Relaxed structures from a DFT study of Te on Se's site in free-standing monolayer 2H-WSe2

They can include metastable forms and reference structures, such as a clean host or a free molecule. Learned potentials proposed many of the starting structures, and made any amorphous part.

A slab (Se71TeW36, charge +2), relaxed in r2SCAN+rVV10:
108
Lattice="19.7951 0 0 -9.8975 17.143 0 0 0 19" pbc="T T F"
Se 3.298 1.903 7.72
Se 6.594 1.9 7.692
Se 9.896 1.908 7.686
Se 13.203 1.902 7.692
Se 16.499 1.9 7.719
Se -1.642 4.756 7.72
Se 1.643 4.753 7.721
Se 4.946 4.764 7.695
Se 8.252 4.76 7.685
Se 11.546 4.758 7.684
Se 14.847 4.764 7.695
Se -3.3 7.615 7.692
Se -0.001 7.618 7.699
Se 3.302 7.617 7.692
Se 6.596 7.615 7.685
Se 9.896 7.623 7.682
Se 13.202 7.618 7.684
Se -4.949 10.48 7.685
Se -1.645 10.474 7.688
Se 1.647 10.471 7.688
Se 4.947 10.48 7.685
Se 8.253 10.477 7.685
Se 11.545 10.475 7.685
Se -6.593 13.334 7.692
Se -3.302 13.331 7.689
Se -0.002 13.337 7.687
Se 3.304 13.333 7.688
Se 6.595 13.332 7.691
Se 9.897 13.341 7.695
Se -8.252 16.193 7.721
Se -4.956 16.197 7.702
Se -1.647 16.19 7.689
Se 1.648 16.187 7.688
Se 4.953 16.196 7.7
Se 8.255 16.196 7.72
Se -0.001 1.91 7.787
W 9.9 0.005 9.355
W 1.682 2.866 9.413
W 4.96 2.864 9.368
W 8.245 2.856 9.355
W 11.549 2.853 9.354
W 14.84 2.864 9.367
W 18.112 2.87 9.414
W -3.302 5.716 9.367
W 0.002 5.731 9.383
W 3.301 5.72 9.368
W 6.606 5.711 9.355
W 9.9 5.721 9.351
W 13.188 5.714 9.355
W -4.949 8.579 9.354
W -1.656 8.573 9.361
W 1.655 8.569 9.361
W 4.953 8.579 9.354
W 8.243 8.57 9.351
W 11.551 8.567 9.351
W -3.295 11.424 9.355
W 0.002 11.435 9.355
W 3.294 11.427 9.354
W 6.601 11.421 9.354
W 9.9 11.432 9.355
W 13.193 11.425 9.355
W -8.24 14.272 9.368
W -4.943 14.288 9.362
W -1.654 14.284 9.356
W 1.653 14.281 9.355
W 4.948 14.288 9.361
W 8.238 14.275 9.368
W -6.597 17.139 9.385
W -3.291 17.137 9.362
W 3.29 17.14 9.361
W 6.594 17.134 9.384
W 9.901 17.12 9.412
Se 6.609 1.901 11.029
Se 9.897 1.909 11.022
Se 13.188 1.903 11.028
Se 4.96 4.772 11.032
Se 8.257 4.763 11.021
Se 11.541 4.76 11.021
Se 14.833 4.772 11.031
Se -3.308 7.627 11.028
Se -0.001 7.641 11.037
Se 3.311 7.629 11.028
Se 6.6 7.618 11.021
Se 9.896 7.623 11.018
Se 13.197 7.62 11.021
Se -4.95 10.479 11.023
Se -1.646 10.48 11.025
Se 1.648 10.477 11.025
Se 4.948 10.479 11.023
Se 8.252 10.472 11.021
Se 11.545 10.469 11.021
Se -6.587 13.321 11.03
Se -3.297 13.326 11.026
Se -0.001 13.337 11.024
Se 3.299 13.329 11.025
Se 6.589 13.318 11.029
Se 9.896 13.325 11.031
Se -4.935 16.185 11.037
Se -1.64 16.188 11.026
Se 1.643 16.185 11.025
Se 4.932 16.185 11.036
Se 3.343 1.901 11.057
Se 16.453 1.897 11.056
Se -1.662 4.797 11.054
Se 1.664 4.794 11.053
Se -8.228 16.155 11.055
Se 8.23 16.158 11.054
Te -0.001 1.908 11.318

A slab (Se71TeW36, charge +1, net moment 1 μB), relaxed in r2SCAN+rVV10:
108
Lattice="19.7951 0 0 -9.8975 17.143 0 0 0 19" pbc="T T F"
Se 3.295 1.905 7.723
Se 6.596 1.901 7.694
Se 9.896 1.905 7.688
Se 13.201 1.903 7.695
Se 16.502 1.901 7.724
Se -1.643 4.758 7.724
Se 1.645 4.755 7.724
Se 4.945 4.762 7.697
Se 8.249 4.762 7.686
Se 11.548 4.759 7.686
Se 14.848 4.761 7.698
Se -3.297 7.615 7.695
Se -0.001 7.614 7.703
Se 3.3 7.619 7.695
Se 6.597 7.616 7.687
Se 9.896 7.621 7.683
Se 13.2 7.619 7.686
Se -4.949 10.478 7.687
Se -1.646 10.475 7.691
Se 1.649 10.472 7.691
Se 4.947 10.478 7.688
Se 8.25 10.479 7.687
Se 11.547 10.476 7.687
Se -6.596 13.336 7.694
Se -3.3 13.332 7.691
Se -0.001 13.335 7.689
Se 3.302 13.335 7.691
Se 6.598 13.333 7.695
Se 9.896 13.338 7.698
Se -8.251 16.195 7.723
Se -4.956 16.195 7.704
Se -1.649 16.191 7.691
Se 1.651 16.188 7.691
Se 4.953 16.194 7.704
Se 8.253 16.198 7.724
Se -0.002 1.907 7.791
W 9.9 0.001 9.356
W 13.191 -0.001 9.363
W 1.677 2.869 9.414
W 4.961 2.861 9.368
W 8.248 2.858 9.355
W 11.546 2.854 9.355
W 14.839 2.86 9.369
W 18.116 2.873 9.415
W 0.002 5.725 9.386
W 3.303 5.723 9.369
W 6.602 5.713 9.355
W 9.9 5.717 9.351
W 13.192 5.716 9.356
W 16.49 5.718 9.369
W -4.948 8.575 9.355
W -1.653 8.576 9.363
W 1.651 8.572 9.363
W 4.953 8.576 9.355
W 8.246 8.572 9.351
W 11.548 8.568 9.351
W -6.599 11.427 9.355
W -3.298 11.426 9.355
W 0.002 11.431 9.357
W 3.297 11.429 9.356
W 6.598 11.423 9.355
W 9.9 11.428 9.356
W -4.944 14.284 9.362
W -1.651 14.286 9.356
W 1.649 14.283 9.357
W 4.948 14.284 9.363
W 8.242 14.277 9.37
W 11.552 14.274 9.369
W -6.595 17.141 9.387
W -3.295 17.139 9.362
W 6.591 17.136 9.386
W 9.9 17.115 9.414
Se 6.611 1.902 11.028
Se 9.896 1.906 11.021
Se 13.185 1.905 11.029
Se 4.959 4.77 11.031
Se 8.254 4.764 11.02
Se 11.543 4.761 11.02
Se 14.833 4.77 11.031
Se -3.306 7.628 11.029
Se -0.001 7.638 11.037
Se 3.308 7.631 11.029
Se 6.602 7.619 11.02
Se 9.897 7.621 11.017
Se 13.196 7.622 11.02
Se -4.95 10.477 11.022
Se -1.648 10.482 11.025
Se 1.65 10.479 11.025
Se 4.948 10.477 11.022
Se 8.25 10.473 11.02
Se 11.548 10.47 11.02
Se -6.589 13.322 11.029
Se -3.295 13.328 11.024
Se -0.002 13.335 11.023
Se 3.297 13.331 11.025
Se 6.591 13.319 11.029
Se 9.897 13.322 11.031
Se -4.935 16.183 11.036
Se -1.643 16.189 11.025
Se 1.644 16.186 11.025
Se 4.932 16.182 11.037
Se 3.341 1.903 11.056
Se 16.456 1.899 11.056
Se -1.664 4.798 11.056
Se 1.666 4.796 11.055
Se -8.226 16.156 11.056
Se 8.229 16.159 11.055
Te -0.001 1.907 11.316

A slab (Se71TeW36), relaxed in r2SCAN+rVV10:
108
Lattice="19.7951 0 0 -9.8975 17.143 0 0 0 19" pbc="T T F"
Se 3.292 1.904 7.726
Se 6.596 1.903 7.695
Se 9.898 1.903 7.687
Se 13.2 1.902 7.695
Se 16.503 1.903 7.726
Se -1.645 4.756 7.726
Se 1.645 4.757 7.726
Se 4.945 4.76 7.699
Se 8.247 4.761 7.686
Se 11.549 4.76 7.686
Se 14.85 4.759 7.699
Se -3.296 7.617 7.695
Se 0.001 7.611 7.706
Se 3.298 7.617 7.696
Se 6.597 7.618 7.686
Se 9.898 7.619 7.682
Se 13.199 7.618 7.686
Se -4.947 10.477 7.687
Se -1.648 10.474 7.691
Se 1.65 10.474 7.692
Se 4.949 10.477 7.688
Se 8.248 10.478 7.686
Se 11.548 10.478 7.686
Se -6.598 13.336 7.695
Se -3.3 13.335 7.691
Se 0.001 13.333 7.689
Se 3.301 13.335 7.692
Se 6.599 13.336 7.696
Se 9.898 13.338 7.699
Se -8.251 16.198 7.727
Se -4.956 16.195 7.705
Se -1.652 16.191 7.691
Se 1.652 16.19 7.691
Se 4.956 16.193 7.706
Se 8.251 16.197 7.727
Se 0 1.905 7.794
W 9.898 5.715 9.348
W 8.249 8.571 9.349
W 11.548 8.571 9.348
W 6.602 -0.001 9.362
W 9.898 -0.001 9.354
W 13.193 -0.002 9.362
W 1.676 2.873 9.416
W 4.959 2.859 9.369
W 8.251 2.857 9.353
W 11.545 2.857 9.353
W 14.837 2.858 9.369
W 18.119 2.872 9.416
W -3.305 5.722 9.369
W 0 5.722 9.388
W 3.306 5.722 9.37
W 6.601 5.715 9.354
W 13.195 5.715 9.354
W -4.95 8.573 9.353
W -1.65 8.575 9.362
W 1.651 8.575 9.362
W 4.951 8.574 9.354
W -6.596 11.426 9.353
W -3.298 11.428 9.354
W 0.001 11.429 9.355
W 3.3 11.429 9.355
W 6.598 11.426 9.354
W 9.898 11.426 9.355
W -8.244 14.277 9.369
W -4.946 14.283 9.362
W -1.648 14.285 9.355
W 1.649 14.285 9.355
W 4.947 14.283 9.363
W 8.245 14.276 9.37
W -6.591 17.14 9.388
W 6.592 17.138 9.388
W 9.898 17.113 9.417
Se 6.612 1.905 11.027
Se 9.898 1.905 11.018
Se 13.183 1.904 11.027
Se 4.962 4.769 11.03
Se 8.253 4.764 11.016
Se 11.544 4.763 11.016
Se 14.835 4.769 11.029
Se -3.306 7.631 11.027
Se 0.001 7.637 11.036
Se 3.307 7.631 11.027
Se 6.603 7.621 11.017
Se 9.899 7.619 11.013
Se 13.194 7.621 11.016
Se -4.948 10.476 11.018
Se -1.65 10.482 11.022
Se 1.651 10.482 11.022
Se 4.95 10.476 11.019
Se 8.249 10.471 11.017
Se 11.548 10.471 11.016
Se -6.591 13.321 11.027
Se -3.294 13.33 11.022
Se 0 13.333 11.02
Se 3.295 13.33 11.023
Se 6.592 13.321 11.027
Se 9.899 13.319 11.03
Se -4.933 16.181 11.036
Se -1.644 16.188 11.022
Se 1.644 16.188 11.022
Se 4.933 16.181 11.036
Se 3.339 1.903 11.056
Se 16.456 1.902 11.056
Se -1.667 4.798 11.056
Se 1.667 4.798 11.056
Se -8.225 16.157 11.055
Se 8.226 16.157 11.056
Te 0 1.905 11.318

A slab (Se71TeW36), relaxed in HSE06:
108
Lattice="19.7233 0 0 -9.8616 17.0809 0 0 0 19" pbc="T T F"
Se 3.281 1.898 7.73
Se 6.573 1.897 7.703
Se 9.861 1.897 7.696
Se 13.15 1.896 7.702
Se 16.442 1.897 7.73
Se -1.64 4.74 7.73
Se 1.64 4.741 7.73
Se 4.928 4.743 7.706
Se 8.217 4.744 7.695
Se 11.506 4.744 7.695
Se 14.795 4.743 7.706
Se -3.285 7.591 7.702
Se 0 7.585 7.711
Se 3.286 7.591 7.702
Se 6.574 7.591 7.695
Se 9.862 7.591 7.693
Se 13.15 7.591 7.695
Se -4.93 10.439 7.696
Se -1.643 10.437 7.699
Se 1.643 10.437 7.699
Se 4.93 10.439 7.696
Se 8.218 10.439 7.695
Se 11.506 10.439 7.695
Se -6.574 13.287 7.702
Se -3.288 13.287 7.699
Se 0 13.285 7.697
Se 3.288 13.286 7.699
Se 6.574 13.287 7.702
Se 9.862 13.288 7.706
Se -8.221 16.138 7.73
Se -4.937 16.136 7.712
Se -1.646 16.132 7.699
Se 1.645 16.132 7.699
Se 4.937 16.135 7.712
Se 8.22 16.137 7.73
Se 0 1.898 7.795
W 6.578 -0.001 9.366
W 9.861 -0.001 9.359
W 13.145 -0.001 9.365
W 4.94 2.849 9.372
W 8.221 2.847 9.359
W 11.503 2.847 9.359
W 14.783 2.848 9.372
W 1.67 2.863 9.415
W 18.053 2.862 9.415
W -3.293 5.702 9.372
W 0 5.701 9.388
W 3.293 5.702 9.372
W 6.577 5.695 9.359
W 9.862 5.694 9.355
W 13.146 5.695 9.359
W -4.932 8.543 9.359
W -1.645 8.544 9.365
W 1.645 8.544 9.365
W 4.933 8.543 9.359
W 8.219 8.54 9.355
W 11.505 8.54 9.355
W -6.573 11.385 9.359
W -3.287 11.387 9.359
W 0 11.388 9.36
W 3.287 11.387 9.359
W 6.574 11.385 9.359
W 9.862 11.384 9.359
W -8.214 14.225 9.372
W -4.929 14.232 9.366
W -1.643 14.234 9.36
W 1.643 14.233 9.36
W 4.928 14.231 9.365
W 8.214 14.225 9.372
W -6.569 17.078 9.389
W 6.568 17.077 9.388
W 9.861 17.051 9.415
Se 6.587 1.898 11.027
Se 9.862 1.898 11.02
Se 13.136 1.897 11.027
Se 8.222 4.746 11.019
Se 11.502 4.746 11.019
Se 4.942 4.752 11.029
Se 14.782 4.751 11.029
Se -3.293 7.603 11.027
Se 0 7.609 11.034
Se 3.294 7.603 11.027
Se 6.578 7.594 11.019
Se 9.862 7.591 11.016
Se 13.146 7.594 11.019
Se -4.931 10.438 11.02
Se -1.644 10.443 11.023
Se 1.644 10.443 11.023
Se 4.931 10.438 11.02
Se 8.218 10.434 11.019
Se 11.506 10.434 11.019
Se -6.568 13.274 11.027
Se -3.283 13.282 11.023
Se 0 13.285 11.021
Se 3.283 13.282 11.023
Se 6.568 13.274 11.027
Se 9.862 13.272 11.029
Se -4.917 16.124 11.035
Se -1.639 16.13 11.023
Se 1.639 16.13 11.023
Se 4.916 16.123 11.034
Se 3.325 1.896 11.053
Se 16.398 1.895 11.053
Se -1.661 4.779 11.053
Se 1.661 4.78 11.053
Se -8.197 16.1 11.053
Se 8.197 16.1 11.053
Te 0 1.898 11.307

A slab (Se71TeW36, charge -1, net moment 1 μB), relaxed in r2SCAN+rVV10:
108
Lattice="19.7951 0 0 -9.8975 17.143 0 0 0 19" pbc="T T F"
Se 3.294 1.902 7.727
Se 6.596 1.903 7.7
Se 9.898 1.902 7.691
Se 13.2 1.903 7.7
Se 16.502 1.903 7.727
Se -1.644 4.756 7.729
Se 1.645 4.757 7.728
Se 4.946 4.759 7.703
Se 8.247 4.76 7.692
Se 11.548 4.76 7.692
Se 14.849 4.759 7.703
Se -3.297 7.618 7.7
Se 0 7.612 7.708
Se 3.298 7.618 7.7
Se 6.597 7.618 7.691
Se 9.898 7.618 7.69
Se 13.199 7.618 7.69
Se -4.948 10.476 7.693
Se -1.648 10.474 7.696
Se 1.649 10.474 7.696
Se 4.948 10.476 7.693
Se 8.249 10.477 7.691
Se 11.547 10.477 7.691
Se -6.597 13.335 7.7
Se -3.3 13.334 7.695
Se 0.001 13.333 7.695
Se 3.301 13.334 7.695
Se 6.598 13.336 7.7
Se 9.898 13.336 7.701
Se -8.249 16.196 7.729
Se -4.954 16.192 7.709
Se -1.65 16.19 7.696
Se 1.651 16.191 7.696
Se 4.955 16.193 7.71
Se 8.251 16.196 7.729
Se 0 1.904 7.798
W 9.898 0 9.357
W 1.681 2.872 9.415
W 4.957 2.858 9.37
W 8.253 2.856 9.356
W 11.543 2.856 9.356
W 14.839 2.858 9.37
W 18.115 2.872 9.416
W 0 5.723 9.388
W 3.306 5.72 9.37
W 6.601 5.716 9.357
W 9.898 5.713 9.352
W 13.195 5.716 9.357
W 16.49 5.721 9.37
W -1.649 8.574 9.364
W 1.649 8.574 9.364
W 4.952 8.573 9.356
W 8.246 8.571 9.352
W 11.549 8.57 9.352
W 14.843 8.572 9.356
W -6.598 11.425 9.356
W -3.299 11.43 9.357
W 0.001 11.429 9.358
W 3.3 11.43 9.357
W 6.598 11.425 9.356
W 9.898 11.426 9.357
W -4.944 14.282 9.364
W -1.65 14.285 9.358
W 1.652 14.285 9.358
W 4.945 14.282 9.364
W 8.247 14.275 9.37
W 11.549 14.274 9.37
W -6.59 17.14 9.387
W -3.295 17.14 9.364
W 3.296 17.141 9.364
W 6.592 17.14 9.388
W 9.898 17.11 9.415
Se 6.612 1.904 11.025
Se 9.898 1.904 11.02
Se 13.185 1.905 11.025
Se 4.961 4.767 11.028
Se 8.252 4.763 11.017
Se 11.544 4.763 11.016
Se 14.835 4.768 11.028
Se -3.306 7.631 11.025
Se 0 7.636 11.035
Se 3.307 7.63 11.025
Se 6.602 7.621 11.018
Se 9.898 7.618 11.013
Se 13.194 7.621 11.018
Se -4.949 10.475 11.018
Se -1.65 10.481 11.021
Se 1.651 10.481 11.021
Se 4.949 10.475 11.019
Se 8.249 10.471 11.017
Se 11.547 10.471 11.017
Se -6.59 13.322 11.025
Se -3.295 13.33 11.023
Se 0 13.333 11.019
Se 3.296 13.33 11.023
Se 6.592 13.322 11.025
Se 9.898 13.319 11.029
Se -4.933 16.18 11.034
Se -1.644 16.188 11.022
Se 1.645 16.188 11.022
Se 4.934 16.181 11.034
Se 3.34 1.901 11.054
Se 16.456 1.902 11.055
Se -1.666 4.797 11.053
Se 1.667 4.797 11.053
Se -8.225 16.157 11.052
Se 8.227 16.157 11.053
Te 0.001 1.905 11.31

A slab (Se71TeW36, charge -1, net moment 1 μB), relaxed in r2SCAN+rVV10:
108
Lattice="19.7951 0 0 -9.8975 17.143 0 0 0 19" pbc="T T F"
Se 3.293 1.903 7.729
Se 6.597 1.904 7.701
Se 9.898 1.904 7.693
Se 13.199 1.903 7.701
Se 16.503 1.904 7.729
Se -1.645 4.757 7.729
Se 1.646 4.758 7.728
Se 4.946 4.761 7.703
Se 8.247 4.761 7.691
Se 11.549 4.762 7.692
Se 14.849 4.761 7.702
Se -3.296 7.619 7.7
Se 0 7.613 7.709
Se 3.298 7.618 7.701
Se 6.598 7.619 7.692
Se 9.898 7.62 7.69
Se 13.198 7.618 7.692
Se -4.948 10.477 7.693
Se -1.648 10.475 7.696
Se 1.65 10.475 7.697
Se 4.948 10.477 7.692
Se 8.248 10.478 7.692
Se 11.548 10.478 7.691
Se -6.598 13.335 7.701
Se -3.299 13.335 7.696
Se 0 13.334 7.696
Se 3.301 13.335 7.696
Se 6.599 13.336 7.701
Se 9.898 13.337 7.703
Se -8.249 16.197 7.729
Se -4.954 16.194 7.709
Se -1.651 16.191 7.696
Se 1.652 16.191 7.696
Se 4.955 16.195 7.709
Se 8.251 16.196 7.728
Se 0 1.905 7.799
W 6.602 -0.002 9.364
W 9.899 0 9.357
W 13.193 -0.002 9.364
W 1.679 2.875 9.416
W 4.958 2.86 9.37
W 8.252 2.859 9.356
W 11.544 2.858 9.356
W 14.837 2.861 9.37
W 18.117 2.874 9.416
W 0.002 5.722 9.388
W 3.306 5.721 9.37
W 6.602 5.716 9.357
W 9.898 5.714 9.352
W 13.195 5.716 9.357
W 16.488 5.721 9.37
W -4.951 8.574 9.356
W -1.649 8.576 9.364
W 1.65 8.575 9.364
W 4.952 8.575 9.356
W 8.248 8.572 9.352
W 11.548 8.572 9.352
W -6.598 11.425 9.356
W -3.298 11.429 9.357
W 0 11.429 9.358
W 3.3 11.429 9.357
W 6.597 11.425 9.356
W 9.899 11.426 9.357
W -4.945 14.284 9.364
W -1.649 14.286 9.358
W 1.65 14.287 9.358
W 4.946 14.284 9.364
W 8.246 14.278 9.37
W 11.55 14.277 9.37
W -6.59 17.139 9.388
W 6.593 17.139 9.388
W 9.897 17.11 9.416
Se 6.613 1.905 11.025
Se 9.898 1.905 11.019
Se 13.184 1.905 11.025
Se 4.961 4.769 11.028
Se 8.252 4.764 11.018
Se 11.544 4.765 11.017
Se 14.834 4.769 11.029
Se -3.305 7.631 11.025
Se 0 7.637 11.034
Se 3.306 7.631 11.025
Se 6.603 7.622 11.017
Se 9.898 7.62 11.013
Se 13.193 7.621 11.017
Se -4.949 10.477 11.019
Se -1.65 10.481 11.022
Se 1.651 10.482 11.022
Se 4.949 10.477 11.02
Se 8.248 10.472 11.017
Se 11.548 10.472 11.018
Se -6.591 13.322 11.025
Se -3.294 13.331 11.022
Se 0 13.334 11.02
Se 3.296 13.33 11.022
Se 6.592 13.322 11.025
Se 9.898 13.32 11.029
Se -4.933 16.182 11.035
Se -1.644 16.189 11.022
Se 1.646 16.189 11.023
Se 4.934 16.182 11.034
Se 3.339 1.902 11.053
Se 16.456 1.902 11.053
Se -1.667 4.798 11.053
Se 1.668 4.798 11.054
Se -8.225 16.158 11.053
Se 8.226 16.157 11.054
Te 0 1.905 11.31

A slab (Se71TeW36, charge -2), relaxed in r2SCAN+rVV10:
108
Lattice="19.7951 0 0 -9.8975 17.143 0 0 0 19" pbc="T T F"
Se 3.296 1.9 7.727
Se 6.597 1.903 7.716
Se 9.898 1.901 7.693
Se 13.199 1.904 7.715
Se 16.501 1.901 7.726
Se -1.644 4.756 7.738
Se 1.645 4.756 7.74
Se 4.948 4.758 7.713
Se 8.245 4.759 7.705
Se 11.55 4.759 7.703
Se 14.847 4.759 7.714
Se -3.298 7.619 7.716
Se 0 7.61 7.708
Se 3.298 7.618 7.716
Se 6.598 7.616 7.692
Se 9.898 7.62 7.706
Se 13.198 7.616 7.692
Se -4.946 10.475 7.704
Se -1.651 10.473 7.709
Se 1.651 10.473 7.708
Se 4.947 10.475 7.704
Se 8.25 10.476 7.703
Se 11.546 10.476 7.704
Se -6.597 13.336 7.717
Se -3.3 13.332 7.696
Se 0 13.334 7.712
Se 3.301 13.332 7.696
Se 6.598 13.336 7.716
Se 9.898 13.334 7.702
Se -8.246 16.194 7.74
Se -4.955 16.191 7.721
Se -1.649 16.189 7.707
Se 1.649 16.189 7.708
Se 4.956 16.192 7.719
Se 8.248 16.194 7.741
Se 0 1.906 7.818
W 3.308 0.006 9.397
W 9.897 0.01 9.366
W 16.486 0.007 9.396
W 1.701 2.87 9.424
W 4.944 2.856 9.379
W 8.267 2.851 9.365
W 11.529 2.852 9.365
W 14.853 2.855 9.378
W 18.095 2.872 9.423
W -0.001 5.733 9.396
W 3.308 5.713 9.379
W 6.599 5.725 9.366
W 9.899 5.707 9.361
W 13.195 5.725 9.366
W 16.49 5.713 9.379
W -1.634 8.569 9.373
W 1.634 8.57 9.372
W 4.968 8.569 9.365
W 8.231 8.568 9.361
W 11.564 8.567 9.361
W 14.828 8.57 9.365
W -3.301 11.439 9.366
W 0.002 11.422 9.367
W 3.3 11.439 9.366
W 6.599 11.418 9.365
W 9.897 11.436 9.366
W 13.199 11.418 9.366
W -4.929 14.279 9.373
W -1.666 14.282 9.367
W 1.667 14.28 9.367
W 4.93 14.28 9.372
W 8.262 14.269 9.379
W 11.534 14.271 9.379
W -3.294 17.134 9.373
W 3.297 17.134 9.372
W 9.899 17.1 9.423
Se 6.612 1.905 11.028
Se 9.898 1.903 11.037
Se 13.184 1.905 11.027
Se 4.963 4.767 11.036
Se 8.25 4.761 11.022
Se 11.546 4.761 11.023
Se 14.833 4.767 11.035
Se -3.306 7.631 11.027
Se 3.306 7.631 11.027
Se 6.602 7.619 11.035
Se 9.898 7.62 11.015
Se 13.194 7.619 11.035
Se -4.947 10.474 11.027
Se -1.652 10.479 11.027
Se 1.653 10.479 11.028
Se 4.948 10.474 11.025
Se 8.25 10.47 11.024
Se 11.546 10.47 11.023
Se -6.591 13.322 11.028
Se -3.294 13.327 11.04
Se 0 13.334 11.021
Se 3.296 13.327 11.04
Se 6.591 13.323 11.027
Se 9.898 13.317 11.047
Se -4.934 16.18 11.041
Se -1.642 16.187 11.029
Se 1.643 16.187 11.027
Se 4.935 16.18 11.041
Se 3.342 1.899 11.072
Se 16.454 1.899 11.071
Se -1.665 4.796 11.06
Se 1.666 4.796 11.059
Se 0.001 7.634 11.052
Se -8.223 16.156 11.059
Se 8.223 16.156 11.057
Te 0 1.906 11.308

A slab (Se71TeW36, charge -2, net moment 2 μB), relaxed in r2SCAN+rVV10:
108
Lattice="19.7951 0 0 -9.8975 17.143 0 0 0 19" pbc="T T F"
Se 3.297 1.901 7.727
Se 6.6 1.904 7.715
Se 9.9 1.901 7.693
Se 13.201 1.903 7.715
Se 16.502 1.901 7.727
Se -1.642 4.756 7.741
Se 1.647 4.756 7.739
Se 4.951 4.759 7.715
Se 8.248 4.759 7.703
Se 11.553 4.759 7.704
Se 14.85 4.758 7.714
Se -3.295 7.619 7.716
Se 0.002 7.61 7.709
Se 3.3 7.619 7.715
Se 6.6 7.616 7.692
Se 9.9 7.62 7.704
Se 13.2 7.616 7.692
Se -4.944 10.475 7.705
Se -1.648 10.473 7.708
Se 1.653 10.473 7.709
Se 4.949 10.475 7.704
Se 8.252 10.476 7.704
Se 11.548 10.476 7.703
Se -6.596 13.336 7.715
Se -3.298 13.332 7.696
Se 0.003 13.334 7.71
Se 3.302 13.332 7.696
Se 6.601 13.336 7.715
Se 9.9 13.334 7.702
Se -8.245 16.194 7.74
Se -4.953 16.192 7.721
Se -1.647 16.188 7.708
Se 1.652 16.189 7.707
Se 4.959 16.192 7.722
Se 8.25 16.194 7.74
Se 0.003 1.907 7.819
W 3.31 0.007 9.396
W 9.901 0.01 9.365
W 16.492 0.008 9.397
W 1.702 2.871 9.424
W 4.947 2.853 9.378
W 8.268 2.852 9.364
W 11.533 2.851 9.364
W 14.852 2.854 9.379
W 18.098 2.869 9.424
W 0.004 5.734 9.396
W 3.307 5.716 9.378
W 6.605 5.726 9.365
W 9.899 5.709 9.36
W 13.198 5.726 9.365
W 16.49 5.717 9.379
W -1.633 8.57 9.372
W 1.637 8.568 9.372
W 4.968 8.569 9.365
W 8.236 8.565 9.36
W 11.564 8.567 9.36
W 14.831 8.567 9.365
W -3.295 11.44 9.365
W 0.001 11.424 9.366
W 3.303 11.44 9.365
W 6.599 11.421 9.365
W 9.901 11.436 9.365
W 13.199 11.42 9.364
W -4.929 14.278 9.372
W -1.661 14.279 9.366
W 1.666 14.28 9.366
W 4.933 14.276 9.372
W 8.262 14.271 9.378
W 11.538 14.27 9.378
W -3.294 17.136 9.372
W 3.297 17.136 9.372
W 9.899 17.102 9.423
Se 6.615 1.905 11.027
Se 9.9 1.903 11.035
Se 13.186 1.905 11.027
Se 4.965 4.767 11.033
Se 8.253 4.761 11.022
Se 11.547 4.762 11.021
Se 14.835 4.767 11.034
Se -3.303 7.631 11.027
Se 3.309 7.631 11.027
Se 6.604 7.619 11.034
Se 9.9 7.62 11.015
Se 13.195 7.619 11.034
Se -4.945 10.474 11.023
Se -1.649 10.48 11.027
Se 1.655 10.48 11.026
Se 4.95 10.474 11.024
Se 8.252 10.47 11.022
Se 11.548 10.47 11.022
Se -6.589 13.322 11.027
Se -3.293 13.328 11.039
Se 0.003 13.334 11.022
Se 3.297 13.328 11.039
Se 6.595 13.322 11.027
Se 9.9 13.317 11.045
Se -4.932 16.18 11.039
Se -1.64 16.186 11.026
Se 1.646 16.186 11.027
Se 4.937 16.18 11.038
Se 3.344 1.9 11.071
Se 16.456 1.9 11.071
Se -1.663 4.797 11.058
Se 1.669 4.797 11.059
Se 0.002 7.635 11.052
Se -8.221 16.156 11.057
Se 8.226 16.155 11.058
Te 0.003 1.906 11.308
